Relaxed structures from a DFT study of an N vacancy near the interface of pseudomorphic Al0.25Ga0.75N on GaN(0001)

They can include metastable forms and reference structures, such as a clean host or a free molecule. Learned potentials proposed many of the starting structures, and made any amorphous part.

A periodic cell (Al20Ga140N159, charge -3), relaxed in r2SCAN:
319
Lattice="12.7344 0 0 0 11.0283 0 0 0 25.7721" pbc="T T T"
N 0.002 1.842 0.702
N 3.185 1.84 0.655
N 6.369 1.842 0.705
N 9.554 1.84 0.657
N 1.591 4.596 0.7
N 4.779 4.597 0.704
N 7.96 4.597 0.707
N 11.147 4.596 0.702
N 0.001 7.355 0.654
N 3.185 7.357 0.703
N 6.37 7.354 0.66
N 9.553 7.356 0.704
N 1.595 10.11 0.702
N 4.774 10.11 0.702
N 7.962 10.11 0.706
N 11.143 10.11 0.7
Ga 1.599 0.924 1.332
Ga 4.771 0.924 1.333
Ga 7.966 0.924 1.334
Ga 11.139 0.923 1.333
Ga 0.002 3.678 1.345
Ga 3.185 3.672 1.332
Ga 6.368 3.678 1.347
Ga 9.553 3.672 1.334
Ga 1.588 6.438 1.331
Ga 4.782 6.438 1.335
Ga 7.955 6.438 1.337
Ga 11.15 6.438 1.333
Ga 0.001 9.186 1.332
Ga 3.184 9.192 1.346
Ga 6.367 9.186 1.335
Ga 9.553 9.192 1.346
N 1.591 0.918 3.286
N 4.77 0.919 3.287
N 7.957 0.919 3.288
N 11.137 0.918 3.287
N 3.181 3.672 3.286
N 6.364 3.675 3.296
N 9.547 3.672 3.288
N 12.732 3.675 3.294
N 1.587 6.432 3.285
N 4.775 6.433 3.288
N 7.954 6.433 3.29
N 11.141 6.433 3.287
N 3.181 9.188 3.295
N 6.364 9.186 3.288
N 9.547 9.188 3.295
N 12.731 9.186 3.286
Ga 3.18 1.836 3.934
Ga 6.363 1.836 3.932
Ga 9.546 1.836 3.934
Ga 12.731 1.835 3.929
Ga 1.59 4.594 3.929
Ga 4.771 4.594 3.933
Ga 7.955 4.594 3.933
Ga 11.138 4.594 3.93
Ga 3.18 7.348 3.931
Ga 9.547 7.349 3.932
Ga 12.731 7.349 3.933
Ga 6.363 7.351 3.937
Ga 1.587 10.107 3.93
Ga 4.773 10.108 3.931
Ga 7.954 10.108 3.932
Ga 11.139 10.107 3.929
N 3.174 1.834 5.887
N 6.356 1.834 5.887
N 9.538 1.834 5.887
N 12.723 1.833 5.884
N 1.584 4.591 5.883
N 4.766 4.59 5.888
N 7.948 4.591 5.889
N 11.132 4.591 5.884
N 3.175 7.345 5.886
N 6.356 7.348 5.891
N 9.54 7.347 5.886
N 12.726 7.344 5.886
N 1.582 10.103 5.885
N 4.766 10.105 5.885
N 7.947 10.105 5.887
N 11.132 10.103 5.883
Ga 1.581 0.913 6.524
Ga 4.765 0.914 6.527
Ga 7.945 0.914 6.53
Ga 11.13 0.913 6.521
Ga 3.174 3.672 6.528
Ga 6.356 3.671 6.533
Ga 9.54 3.672 6.527
Ga 12.726 3.674 6.523
Ga 1.584 6.426 6.529
Ga 4.766 6.426 6.533
Ga 7.949 6.428 6.53
Ga 11.132 6.428 6.527
Ga 3.176 9.183 6.525
Ga 6.356 9.186 6.531
Ga 9.539 9.185 6.527
Ga 12.723 9.182 6.521
N 1.575 0.908 8.478
N 4.76 0.911 8.482
N 7.939 0.912 8.486
N 11.122 0.909 8.473
N 3.172 3.667 8.482
N 6.352 3.667 8.494
N 9.537 3.67 8.482
N 12.724 3.674 8.479
N 1.582 6.421 8.485
N 4.763 6.421 8.49
N 7.945 6.426 8.486
N 11.128 6.424 8.482
N 3.176 9.179 8.481
N 6.351 9.184 8.487
N 9.534 9.182 8.484
N 12.717 9.175 8.474
Ga 3.168 1.829 9.117
Ga 6.346 1.827 9.133
Ga 9.532 1.83 9.117
Ga 12.711 1.832 9.103
Ga 1.585 4.584 9.13
Ga 4.757 4.585 9.136
Ga 7.946 4.589 9.126
Ga 11.128 4.587 9.122
Ga 3.171 7.341 9.127
Ga 6.352 7.346 9.126
Ga 9.537 7.343 9.123
Ga 12.723 7.338 9.119
Ga 1.576 10.091 9.104
Ga 4.761 10.106 9.13
Ga 7.941 10.102 9.125
Ga 11.129 10.1 9.115
N 12.694 1.833 11.049
N 3.153 1.822 11.068
N 6.333 1.824 11.094
N 9.522 1.83 11.069
N 1.588 4.577 11.09
N 4.747 4.58 11.097
N 7.944 4.591 11.083
N 11.124 4.585 11.078
N 3.168 7.337 11.084
N 6.348 7.349 11.082
N 9.535 7.34 11.081
N 12.722 7.328 11.073
N 1.568 10.075 11.05
N 4.755 10.114 11.089
N 7.934 10.102 11.082
N 11.125 10.096 11.071
Ga 1.545 0.891 11.657
Ga 7.934 0.912 11.72
Ga 11.114 0.908 11.705
Ga 6.35 3.668 11.716
Ga 9.534 3.665 11.719
Ga 12.721 3.664 11.706
Ga 1.58 6.413 11.73
Ga 4.76 6.423 11.726
Ga 7.939 6.43 11.723
Ga 11.128 6.421 11.719
Ga 3.166 9.18 11.709
Ga 6.341 9.188 11.73
Ga 9.53 9.182 11.705
Ga 12.713 9.166 11.708
Ga 4.731 0.92 11.75
Ga 3.165 3.639 11.753
N 1.521 0.874 13.574
N 7.961 0.934 13.676
N 11.07 0.918 13.66
N 4.679 0.956 13.729
N 3.174 3.573 13.734
N 9.541 3.633 13.68
N 6.361 3.675 13.657
N 12.732 3.665 13.652
N 1.561 6.42 13.694
N 4.796 6.443 13.682
N 11.16 6.434 13.678
N 7.911 6.455 13.685
N 12.702 9.113 13.664
N 3.172 9.183 13.654
N 6.336 9.168 13.692
N 9.527 9.181 13.652
Al 3.024 1.741 14.341
Ga 6.341 1.842 14.309
Al 9.527 1.829 14.28
Ga 12.691 1.82 14.274
Ga 1.604 4.555 14.334
Ga 4.768 4.583 14.312
Ga 7.952 4.596 14.298
Ga 11.142 4.579 14.295
Ga 3.178 7.349 14.301
Ga 9.543 7.346 14.293
Al 12.729 7.32 14.285
Al 6.35 7.364 14.29
Ga 1.556 10.073 14.276
Ga 4.742 10.135 14.335
Ga 7.941 10.11 14.297
Ga 11.126 10.093 14.285
N 9.564 1.839 16.171
N 6.458 1.915 16.244
N 12.678 1.869 16.221
N 11.208 4.57 16.25
N 4.893 4.662 16.247
N 0.019 7.302 16.176
N 6.376 7.42 16.182
N 9.565 7.391 16.25
N 1.583 10.024 16.221
N 11.106 10.073 16.241
N 1.669 4.488 16.285
N 7.969 4.609 16.254
N 3.2 7.409 16.256
N 7.994 10.104 16.253
N 4.709 10.228 16.285
Ga 1.698 0.967 16.578
Ga 11.142 0.909 16.843
Al 0.047 3.649 16.837
Al 6.411 3.708 16.846
Ga 9.58 3.669 16.844
Ga 1.632 6.388 16.847
Ga 11.16 6.422 16.849
Ga 7.954 6.468 16.848
Al 3.176 9.232 16.839
Al 9.548 9.191 16.844
Ga 12.73 9.152 16.842
Ga 7.988 0.932 16.853
Ga 4.723 1.215 16.9
Ga 3.416 3.51 16.905
Ga 4.802 6.48 16.855
Ga 6.336 9.264 16.854
N 1.676 0.966 18.698
N 0.02 3.683 18.731
N 6.392 3.694 18.744
N 3.197 9.202 18.733
N 9.559 9.197 18.737
N 8.017 0.949 18.814
N 11.129 0.939 18.803
N 9.571 3.644 18.805
N 1.573 6.461 18.804
N 4.826 6.476 18.816
N 7.937 6.467 18.809
N 11.188 6.456 18.808
N 0.008 9.157 18.802
N 6.379 9.171 18.811
N 4.78 0.949 18.868
N 3.21 3.674 18.873
Ga 0.05 1.837 19.352
Al 9.576 1.845 19.405
Al 3.203 1.853 19.396
Ga 6.396 1.861 19.422
Ga 1.606 4.602 19.403
Ga 4.808 4.617 19.423
Ga 7.976 4.605 19.407
Ga 11.172 4.592 19.401
Al 0.016 7.36 19.398
Ga 3.193 7.375 19.402
Al 6.381 7.373 19.407
Ga 9.565 7.366 19.406
Ga 1.612 10.149 19.351
Ga 4.78 10.123 19.403
Ga 7.976 10.119 19.409
Ga 11.15 10.111 19.4
N 3.19 1.844 21.296
N 9.567 1.846 21.294
N 0.02 1.879 21.334
N 0.012 7.359 21.289
N 6.381 7.364 21.297
N 1.634 10.106 21.333
N 6.388 1.89 21.38
N 1.566 4.587 21.369
N 4.83 4.591 21.381
N 7.943 4.587 21.367
N 11.189 4.582 21.362
N 3.192 7.4 21.364
N 9.563 7.398 21.365
N 4.752 10.095 21.37
N 8.004 10.099 21.368
N 11.119 10.096 21.361
Ga 1.609 0.929 21.958
Ga 4.779 0.932 21.958
Ga 7.982 0.931 21.971
Ga 11.157 0.931 21.953
Al 0.014 3.676 21.955
Ga 3.195 3.677 21.957
Al 6.384 3.688 21.977
Ga 9.566 3.676 21.966
Ga 1.595 6.444 21.965
Ga 7.964 6.447 21.968
Ga 11.163 6.443 21.963
Ga 4.793 6.452 21.97
Ga 0.016 9.194 21.95
Al 3.188 9.203 21.955
Ga 6.376 9.193 21.969
Al 9.562 9.198 21.967
N 1.633 0.943 23.917
N 4.748 0.946 23.919
N 8.004 0.944 23.925
N 11.117 0.945 23.913
N 3.192 3.641 23.918
N 9.559 3.64 23.922
N 0.007 3.676 23.85
N 6.378 3.683 23.866
N 1.563 6.459 23.921
N 4.817 6.463 23.925
N 7.931 6.46 23.924
N 11.185 6.457 23.919
N 0.009 9.155 23.911
N 3.186 9.197 23.851
N 6.375 9.155 23.925
N 9.558 9.195 23.858
Ga 0.008 1.846 24.524
Al 3.19 1.843 24.529
Ga 6.374 1.847 24.526
Al 9.561 1.842 24.533
Ga 1.594 4.596 24.52
Ga 4.785 4.599 24.526
Ga 7.964 4.599 24.53
Ga 11.156 4.596 24.524
Al 0.007 7.358 24.53
Ga 3.188 7.365 24.525
Al 6.373 7.358 24.537
Ga 9.559 7.361 24.527
Ga 1.601 10.112 24.523
Ga 4.775 10.113 24.522
Ga 7.97 10.111 24.528
Ga 11.148 10.112 24.52

A periodic cell (Al20Ga140N159, charge -3), relaxed in r2SCAN:
319
Lattice="12.7344 0 0 0 11.0283 0 0 0 25.7721" pbc="T T T"
N 3.182 1.835 0.655
N 6.366 1.837 0.702
N 9.549 1.835 0.659
N 12.733 1.837 0.702
N 1.589 4.59 0.704
N 4.776 4.59 0.704
N 7.956 4.59 0.703
N 11.143 4.59 0.703
N -0.001 7.348 0.658
N 3.182 7.349 0.704
N 6.365 7.347 0.658
N 9.549 7.351 0.706
N 1.591 10.105 0.705
N 4.773 10.105 0.705
N 7.96 10.105 0.707
N 11.139 10.104 0.707
Ga 1.596 0.919 1.332
Ga 4.769 0.919 1.332
Ga 7.962 0.919 1.334
Ga 11.136 0.919 1.334
Ga 3.182 3.666 1.332
Ga 6.366 3.673 1.345
Ga 9.549 3.667 1.333
Ga 12.733 3.673 1.345
Ga 1.585 6.432 1.334
Ga 4.779 6.432 1.334
Ga 7.952 6.432 1.333
Ga 11.147 6.432 1.333
Ga -0.001 9.181 1.334
Ga 3.182 9.187 1.344
Ga 6.366 9.181 1.334
Ga 9.549 9.187 1.348
N 1.593 0.923 3.286
N 4.773 0.923 3.287
N 7.96 0.923 3.288
N 11.139 0.923 3.288
N 3.183 3.677 3.287
N 6.367 3.679 3.295
N 9.55 3.676 3.288
N 12.733 3.679 3.295
N 1.589 6.437 3.288
N 4.777 6.437 3.288
N 7.957 6.437 3.288
N 11.143 6.437 3.287
N -0.001 9.191 3.288
N 3.183 9.194 3.294
N 6.367 9.191 3.288
N 9.55 9.193 3.298
Ga 3.183 1.841 3.933
Ga 6.366 1.84 3.93
Ga 9.55 1.841 3.936
Ga 12.733 1.84 3.93
Ga 1.591 4.599 3.929
Ga 4.774 4.599 3.929
Ga 7.959 4.599 3.93
Ga 11.14 4.599 3.93
Ga 3.183 7.356 3.929
Ga 6.367 7.356 3.934
Ga 9.55 7.354 3.932
Ga 12.732 7.356 3.934
Ga 1.59 10.113 3.93
Ga 4.775 10.113 3.93
Ga 7.957 10.114 3.933
Ga 11.143 10.114 3.933
N 3.181 1.847 5.886
N 6.366 1.846 5.884
N 9.549 1.847 5.889
N 12.731 1.846 5.884
N 1.589 4.605 5.883
N 4.774 4.605 5.884
N 7.958 4.605 5.885
N 11.139 4.605 5.885
N 3.182 7.365 5.882
N 6.367 7.364 5.886
N 9.549 7.362 5.886
N 12.73 7.364 5.886
N 1.589 10.12 5.885
N 4.774 10.12 5.885
N 7.957 10.12 5.888
N 11.14 10.12 5.888
Ga 1.589 0.929 6.527
Ga 4.774 0.929 6.527
Ga 7.957 0.929 6.532
Ga 11.141 0.929 6.531
Ga 3.182 3.687 6.523
Ga 6.367 3.684 6.524
Ga 9.549 3.685 6.529
Ga 12.73 3.684 6.524
Ga 1.59 6.446 6.52
Ga 4.774 6.446 6.52
Ga 7.958 6.442 6.527
Ga 11.14 6.442 6.527
Ga 3.182 9.203 6.529
Ga 6.365 9.203 6.53
Ga 9.549 9.2 6.53
Ga 12.733 9.203 6.529
N 1.591 0.936 8.48
N 4.775 0.936 8.48
N 7.957 0.935 8.488
N 11.142 0.935 8.487
N 3.183 3.695 8.476
N 6.371 3.686 8.479
N 9.55 3.688 8.484
N 12.729 3.687 8.478
N 7.959 6.447 8.482
N 11.141 6.447 8.482
N 1.59 6.456 8.471
N 4.776 6.456 8.472
N 0 9.21 8.485
N 3.183 9.212 8.487
N 6.365 9.211 8.485
N 9.55 9.205 8.488
Ga 0.002 1.85 9.13
Ga 3.182 1.855 9.116
Ga 6.363 1.85 9.13
Ga 9.55 1.851 9.129
Ga 1.584 4.618 9.102
Ga 4.781 4.617 9.102
Ga 7.96 4.609 9.123
Ga 11.14 4.609 9.123
Ga 3.182 7.37 9.115
Ga 6.368 7.371 9.117
Ga 9.55 7.365 9.124
Ga 12.732 7.371 9.117
Ga 1.59 10.132 9.131
Ga 4.775 10.132 9.132
Ga 7.957 10.127 9.128
Ga 11.142 10.127 9.128
N 1.573 4.631 11.047
N 4.791 4.631 11.047
N 0.006 1.85 11.089
N 6.356 1.849 11.089
N 3.181 1.871 11.065
N 9.548 1.852 11.085
N 7.961 4.612 11.079
N 11.136 4.612 11.079
N 3.182 7.374 11.068
N 6.37 7.379 11.068
N 9.549 7.367 11.08
N 12.727 7.379 11.068
N 1.589 10.144 11.091
N 4.774 10.145 11.091
N 7.956 10.133 11.085
N 11.141 10.133 11.085
Ga 7.952 0.94 11.735
Ga 11.146 0.94 11.735
Ga 0 3.693 11.707
Ga 3.182 3.729 11.655
Ga 6.364 3.692 11.706
Ga 9.549 3.689 11.723
Ga 1.585 6.461 11.707
Ga 4.778 6.461 11.706
Ga 7.954 6.45 11.718
Ga 11.143 6.45 11.718
Ga -0.001 9.213 11.722
Ga 3.182 9.213 11.71
Ga 6.364 9.213 11.721
Ga 9.549 9.208 11.712
Ga 1.609 0.955 11.75
Ga 4.752 0.955 11.751
N 3.183 3.761 13.571
N 3.183 9.21 13.649
N 1.667 0.985 13.728
N 4.697 0.986 13.729
N 7.976 0.956 13.698
N 11.123 0.956 13.699
N 9.55 3.647 13.682
N 0.001 3.684 13.651
N 6.365 3.684 13.65
N 1.552 6.493 13.66
N 4.814 6.494 13.659
N 7.927 6.46 13.678
N 11.173 6.46 13.678
N -0.001 9.18 13.677
N 6.365 9.181 13.676
N 9.55 9.202 13.66
Al 9.549 1.845 14.295
Ga 0.031 1.851 14.336
Ga 6.334 1.851 14.336
Al 3.181 2.026 14.338
Ga 1.581 4.639 14.276
Ga 4.786 4.64 14.275
Ga 7.953 4.597 14.296
Ga 11.146 4.597 14.296
Ga 3.183 7.373 14.288
Al 6.37 7.375 14.281
Ga 9.55 7.359 14.296
Al 12.729 7.374 14.281
Ga 1.6 10.131 14.308
Ga 4.764 10.132 14.308
Ga 7.956 10.123 14.301
Ga 11.143 10.123 14.301
N 9.55 1.816 16.187
N 1.523 4.625 16.222
N 4.846 4.627 16.221
N 6.388 7.343 16.17
N 12.711 7.34 16.171
N 3.183 7.366 16.242
N 1.598 9.995 16.242
N 4.765 9.999 16.243
N 0.112 1.83 16.285
N 6.253 1.83 16.285
N 7.924 4.543 16.252
N 11.175 4.543 16.252
N 9.55 7.374 16.253
N 7.994 10.087 16.256
N 11.106 10.086 16.256
Ga 3.186 3.551 16.577
Al 0.032 3.65 16.838
Al 6.333 3.65 16.839
Ga 1.579 6.436 16.844
Ga 4.787 6.437 16.843
Ga 7.95 6.409 16.845
Ga 11.149 6.409 16.845
Al 3.182 9.154 16.843
Al 9.549 9.183 16.849
Ga 1.857 0.817 16.903
Ga 4.508 0.82 16.909
Ga 7.915 0.917 16.853
Ga 11.185 0.916 16.852
Ga 9.549 3.646 16.851
Ga 6.382 9.163 16.853
Ga 12.717 9.161 16.853
N 3.183 3.578 18.697
N 6.367 3.655 18.733
N 12.732 3.655 18.733
N 3.183 9.165 18.743
N 9.55 9.173 18.741
N 7.992 0.921 18.81
N 11.107 0.921 18.81
N 9.55 3.62 18.811
N 1.558 6.433 18.805
N 4.807 6.433 18.805
N 7.926 6.431 18.806
N 11.173 6.431 18.806
N 6.373 9.126 18.815
N 12.727 9.126 18.815
N 1.606 0.9 18.872
N 4.759 0.9 18.877
Ga 0 1.824 19.404
Al 3.183 1.812 19.396
Ga 6.366 1.824 19.405
Al 9.55 1.819 19.401
Ga 1.614 4.55 19.352
Ga 4.751 4.55 19.352
Ga 7.947 4.571 19.402
Ga 11.153 4.571 19.402
Al -0.001 7.326 19.406
Ga 3.183 7.335 19.405
Al 6.366 7.326 19.406
Ga 9.55 7.34 19.404
Ga 1.593 10.073 19.423
Ga 4.773 10.073 19.425
Ga 7.962 10.09 19.409
Ga 11.137 10.09 19.409
N 3.182 1.828 21.297
N 9.55 1.822 21.293
N 1.564 4.555 21.336
N 4.801 4.555 21.335
N 6.368 7.334 21.296
N 12.732 7.334 21.296
N 6.372 1.864 21.372
N 12.728 1.864 21.372
N 7.925 4.561 21.363
N 11.175 4.561 21.363
N 3.182 7.372 21.366
N 9.55 7.376 21.365
N 1.624 10.065 21.382
N 4.741 10.064 21.384
N 7.991 10.075 21.369
N 11.108 10.075 21.369
Ga 1.597 0.909 21.957
Ga 4.768 0.909 21.957
Ga 7.965 0.911 21.968
Ga 11.135 0.91 21.968
Al 0.005 3.663 21.956
Ga 3.182 3.654 21.958
Al 6.36 3.664 21.957
Ga 9.55 3.653 21.963
Ga 1.585 6.411 21.954
Ga 4.78 6.412 21.954
Ga 7.952 6.421 21.965
Ga 11.147 6.421 21.965
Al 3.182 9.168 21.977
Ga 6.368 9.163 21.971
Al 9.55 9.176 21.968
Ga 12.732 9.164 21.971
N 1.626 0.929 23.92
N 4.739 0.929 23.92
N 7.994 0.929 23.925
N 11.105 0.929 23.925
N 3.183 3.627 23.919
N 9.55 3.625 23.921
N 0.001 3.669 23.852
N 6.364 3.669 23.853
N 1.555 6.441 23.916
N 4.81 6.441 23.916
N 7.924 6.443 23.922
N 11.176 6.443 23.922
N 6.368 9.138 23.927
N 12.731 9.138 23.927
N 3.182 9.177 23.867
N 9.55 9.18 23.86
Ga 0.001 1.835 24.521
Al 3.183 1.829 24.529
Ga 6.365 1.835 24.521
Al 9.55 1.829 24.535
Ga 1.588 4.583 24.524
Ga 4.777 4.583 24.524
Ga 7.953 4.582 24.523
Ga 11.147 4.582 24.523
Al 0 7.341 24.533
Ga 3.183 7.343 24.524
Al 6.365 7.341 24.533
Ga 9.55 7.347 24.527
Ga 1.594 10.098 24.526
Ga 4.771 10.098 24.525
Ga 7.963 10.098 24.529
Ga 11.137 10.098 24.528

A periodic cell (Al20Ga140N159, charge -3), relaxed in r2SCAN:
319
Lattice="12.7344 0 0 0 11.0283 0 0 0 25.7721" pbc="T T T"
N 3.179 1.84 0.655
N 6.362 1.842 0.703
N 9.544 1.84 0.658
N 12.729 1.842 0.706
N 1.585 4.597 0.705
N 4.773 4.596 0.701
N 7.951 4.596 0.703
N 11.138 4.597 0.708
N 3.179 7.357 0.704
N 6.363 7.355 0.656
N 9.546 7.356 0.705
N 12.729 7.354 0.661
N 1.59 10.11 0.703
N 4.769 10.111 0.703
N 7.955 10.111 0.701
N 11.136 10.11 0.706
Ga 1.593 0.924 1.332
Ga 4.765 0.924 1.332
Ga 7.959 0.923 1.333
Ga 11.133 0.924 1.334
Ga 3.179 3.672 1.331
Ga 6.362 3.678 1.344
Ga 9.545 3.672 1.334
Ga 12.73 3.678 1.346
Ga 1.583 6.438 1.334
Ga 4.777 6.438 1.33
Ga 7.949 6.438 1.332
Ga 11.143 6.439 1.336
Ga 3.18 9.192 1.345
Ga 6.363 9.186 1.332
Ga 9.546 9.192 1.345
Ga 12.731 9.187 1.334
N 1.595 0.919 3.287
N 4.775 0.918 3.286
N 7.963 0.918 3.287
N 11.143 0.919 3.288
N 0.002 3.675 3.296
N 3.184 3.672 3.286
N 6.368 3.675 3.294
N 9.553 3.673 3.288
N 1.591 6.433 3.288
N 4.778 6.433 3.285
N 7.959 6.433 3.287
N 11.146 6.433 3.29
N 0.002 9.186 3.288
N 3.185 9.188 3.295
N 6.369 9.186 3.286
N 9.553 9.188 3.295
Ga 0.002 1.836 3.931
Ga 3.185 1.837 3.933
Ga 6.369 1.835 3.929
Ga 9.554 1.836 3.934
Ga 1.594 4.594 3.932
Ga 4.775 4.594 3.929
Ga 7.962 4.594 3.93
Ga 11.144 4.594 3.933
Ga 3.185 7.348 3.931
Ga 6.368 7.349 3.932
Ga 9.553 7.349 3.931
Ga 0.002 7.351 3.937
Ga 1.593 10.108 3.93
Ga 4.778 10.107 3.929
Ga 7.96 10.107 3.928
Ga 11.146 10.108 3.931
N 0.007 1.834 5.886
N 3.189 1.833 5.886
N 6.374 1.833 5.883
N 9.56 1.834 5.886
N 1.597 4.59 5.887
N 4.779 4.591 5.882
N 7.966 4.591 5.883
N 11.15 4.591 5.888
N 0.007 7.348 5.89
N 3.188 7.345 5.885
N 6.372 7.344 5.885
N 9.557 7.347 5.886
N 1.596 10.105 5.884
N 4.781 10.103 5.883
N 7.966 10.103 5.881
N 11.15 10.105 5.886
Ga 1.598 0.914 6.527
Ga 4.782 0.913 6.523
Ga 7.968 0.913 6.521
Ga 11.152 0.914 6.529
Ga 0.008 3.671 6.533
Ga 3.189 3.672 6.527
Ga 6.372 3.674 6.523
Ga 9.558 3.672 6.527
Ga 1.598 6.426 6.532
Ga 4.78 6.426 6.528
Ga 7.966 6.428 6.527
Ga 11.149 6.428 6.53
Ga 0.008 9.186 6.53
Ga 3.187 9.183 6.524
Ga 6.375 9.182 6.521
Ga 9.559 9.185 6.526
N 1.605 0.911 8.48
N 4.791 0.908 8.477
N 7.979 0.908 8.472
N 11.162 0.912 8.484
N 0.014 3.667 8.492
N 3.194 3.667 8.481
N 6.377 3.674 8.478
N 9.564 3.669 8.481
N 1.603 6.421 8.488
N 4.784 6.421 8.483
N 7.972 6.424 8.48
N 11.156 6.426 8.485
N 0.015 9.184 8.485
N 3.19 9.178 8.479
N 6.384 9.175 8.473
N 9.566 9.182 8.483
Ga 0.019 1.827 9.133
Ga 3.197 1.829 9.117
Ga 6.389 1.832 9.102
Ga 9.568 1.83 9.117
Ga 1.609 4.584 9.136
Ga 4.781 4.584 9.13
Ga 7.971 4.587 9.122
Ga 11.154 4.589 9.126
Ga 0.013 7.346 9.127
Ga 3.194 7.341 9.127
Ga 6.377 7.338 9.12
Ga 9.562 7.343 9.123
Ga 1.604 10.106 9.129
Ga 4.789 10.09 9.104
Ga 7.971 10.099 9.115
Ga 11.159 10.102 9.125
N 6.404 1.833 11.047
N 4.795 10.075 11.049
N 0.03 1.824 11.092
N 3.21 1.821 11.066
N 9.576 1.83 11.068
N 1.617 4.579 11.096
N 4.775 4.577 11.088
N 7.973 4.585 11.077
N 11.154 4.591 11.082
N 0.016 7.348 11.081
N 3.195 7.337 11.082
N 6.376 7.328 11.072
N 9.563 7.34 11.079
N 1.608 10.113 11.088
N 7.972 10.096 11.069
N 11.163 10.102 11.081
Ga 4.819 0.89 11.657
Ga 7.984 0.908 11.706
Ga 11.164 0.912 11.721
Ga 0.013 3.668 11.716
Ga 6.377 3.664 11.706
Ga 9.563 3.665 11.719
Ga 1.604 6.422 11.727
Ga 4.783 6.413 11.731
Ga 7.97 6.42 11.719
Ga 11.159 6.43 11.724
Ga 0.023 9.188 11.731
Ga 3.197 9.18 11.709
Ga 6.384 9.166 11.709
Ga 9.568 9.182 11.706
Ga 1.632 0.92 11.751
Ga 3.198 3.638 11.754
N 4.845 0.874 13.573
N 8.03 0.918 13.659
N 11.138 0.933 13.676
N 1.685 0.955 13.728
N 3.192 3.573 13.732
N 9.559 3.633 13.679
N 0.005 3.675 13.656
N 6.369 3.666 13.65
N 1.569 6.442 13.682
N 4.805 6.42 13.693
N 7.939 6.434 13.678
N 11.188 6.454 13.684
N 6.397 9.114 13.664
N 0.029 9.167 13.692
N 3.193 9.183 13.653
N 9.572 9.181 13.652
Al 3.341 1.739 14.345
Ga 0.025 1.841 14.311
Ga 6.409 1.82 14.275
Al 9.572 1.829 14.281
Ga 1.598 4.581 14.314
Ga 4.762 4.555 14.335
Ga 7.957 4.579 14.296
Ga 11.149 4.595 14.299
Ga 3.188 7.349 14.302
Al 6.37 7.32 14.286
Ga 9.557 7.346 14.294
Al 0.015 7.363 14.291
Ga 1.623 10.134 14.336
Ga 4.808 10.074 14.278
Ga 7.974 10.093 14.286
Ga 11.159 10.109 14.298
N 9.536 1.839 16.171
N 6.422 1.871 16.221
N 12.642 1.914 16.244
N 1.474 4.659 16.248
N 6.347 7.305 16.176
N 12.723 7.417 16.182
N 4.781 10.025 16.223
N 7.993 10.074 16.242
N 4.698 4.492 16.285
N 7.892 4.571 16.251
N 11.131 4.608 16.255
N 3.166 7.409 16.256
N 9.535 7.391 16.251
N 11.104 10.103 16.254
N 1.654 10.224 16.285
Ga 4.664 0.973 16.576
Ga 7.957 0.91 16.843
Al 6.318 3.65 16.838
Ga 9.52 3.668 16.844
Al 12.69 3.706 16.847
Ga 4.734 6.389 16.847
Ga 7.939 6.423 16.849
Ga 11.145 6.467 16.849
Al 3.188 9.232 16.84
Ga 6.369 9.154 16.842
Al 9.55 9.191 16.845
Ga 11.111 0.932 16.853
Ga 1.645 1.212 16.897
Ga 2.955 3.507 16.908
Ga 1.564 6.479 16.855
Ga 0.028 9.262 16.854
N 4.688 0.967 18.699
N 6.344 3.684 18.733
N 12.708 3.694 18.746
N 3.167 9.202 18.734
N 9.54 9.197 18.738
N 7.97 0.94 18.804
N 11.082 0.949 18.816
N 9.529 3.644 18.807
N 1.539 6.477 18.817
N 4.792 6.462 18.806
N 7.911 6.457 18.81
N 11.161 6.467 18.811
N 6.356 9.158 18.803
N 12.72 9.17 18.812
N 1.584 0.948 18.869
N 3.155 3.676 18.878
Ga 6.314 1.837 19.352
Al 9.523 1.845 19.406
Al 3.16 1.854 19.396
Ga 12.704 1.861 19.422
Ga 1.557 4.618 19.425
Ga 4.759 4.604 19.404
Ga 7.927 4.592 19.402
Ga 11.123 4.605 19.407
Ga 3.172 7.376 19.403
Al 6.348 7.361 19.399
Ga 9.534 7.367 19.407
Al 12.718 7.373 19.407
Ga 1.584 10.123 19.404
Ga 4.752 10.15 19.351
Ga 7.949 10.112 19.401
Ga 11.123 10.119 19.409
N 3.174 1.844 21.297
N 9.532 1.847 21.296
N 6.345 1.879 21.335
N 6.353 7.36 21.291
N 12.718 7.364 21.298
N 4.73 10.106 21.335
N 12.711 1.891 21.382
N 1.534 4.592 21.384
N 4.799 4.588 21.372
N 7.91 4.582 21.364
N 11.156 4.587 21.369
N 3.172 7.4 21.366
N 9.536 7.398 21.367
N 1.612 10.095 21.372
N 7.98 10.096 21.362
N 11.095 10.099 21.37
Ga 1.585 0.932 21.958
Ga 4.755 0.929 21.958
Ga 7.941 0.932 21.952
Ga 11.117 0.932 21.971
Ga 3.17 3.677 21.956
Al 6.351 3.676 21.956
Ga 9.533 3.676 21.966
Al 12.714 3.688 21.977
Ga 4.77 6.444 21.965
Ga 7.936 6.443 21.963
Ga 11.135 6.447 21.968
Ga 1.572 6.452 21.97
Al 3.177 9.203 21.956
Ga 6.348 9.194 21.95
Al 9.536 9.198 21.967
Ga 12.723 9.194 21.969
N 1.616 0.946 23.921
N 4.732 0.944 23.919
N 7.982 0.945 23.914
N 11.095 0.944 23.927
N 3.173 3.641 23.92
N 9.54 3.641 23.924
N 6.358 3.677 23.852
N 12.721 3.684 23.868
N 1.548 6.463 23.927
N 4.802 6.46 23.923
N 7.914 6.458 23.921
N 11.168 6.46 23.925
N 3.179 9.198 23.853
N 6.356 9.155 23.913
N 9.541 9.195 23.859
N 12.725 9.156 23.926
Al 3.174 1.843 24.529
Ga 6.357 1.846 24.524
Al 9.538 1.842 24.533
Ga 12.725 1.847 24.526
Ga 1.58 4.599 24.525
Ga 4.77 4.596 24.52
Ga 7.943 4.596 24.523
Ga 11.135 4.599 24.53
Ga 3.176 7.365 24.525
Al 6.358 7.359 24.53
Ga 9.54 7.361 24.526
Al 12.725 7.359 24.537
Ga 1.589 10.114 24.522
Ga 4.764 10.113 24.523
Ga 7.951 10.113 24.52
Ga 11.129 10.112 24.528
